Relaxed crystal structures

Ti3V3Sb2 (R32), relaxed in PBE:
{"group": "R32", "cell": {"a": 7.21, "c": 8.716}, "sites": [["Ti", "9d", 0.7463, 0, 0], ["V", "9e", 0.2525, 0, 0.5], ["Sb", "6c", 0, 0, 0.2528]]}

TiV2Sb (P42/mmc), relaxed in PBE:
{"group": "P4_2/mmc", "cell": {"a": 4.999, "c": 5.088}, "sites": [["V", "4k", 0.2423, 0.5, 0.5], ["Ti", "2e", 0, 0, 0.25], ["Sb", "2c", 0, 0.5, 0]]}

TiV3 (Fm-3m), relaxed in PBE:
{"group": "Fm-3m", "cell": {"a": 6.118}, "sites": [["Ti", "4a", 0, 0, 0], ["V", "4b", 0.5, 0.5, 0.5], ["V", "8c", 0.25, 0.25, 0.25]]}

TiV3 (P4/mmm), relaxed in PBE:
{"group": "P4/mmm", "cell": {"a": 4.339, "c": 3.059}, "sites": [["Ti", "1a", 0, 0, 0], ["V", "1c", 0.5, 0.5, 0], ["V", "2e", 0, 0.5, 0.5]]}

Ti7Sb (Im-3m), relaxed in PBE:
{"group": "Im-3m", "cell": {"a": 6.552}, "sites": [["Sb", "2a", 0, 0, 0], ["Ti", "6b", 0, 0.5, 0.5], ["Ti", "8c", 0.25, 0.25, 0.25]]}
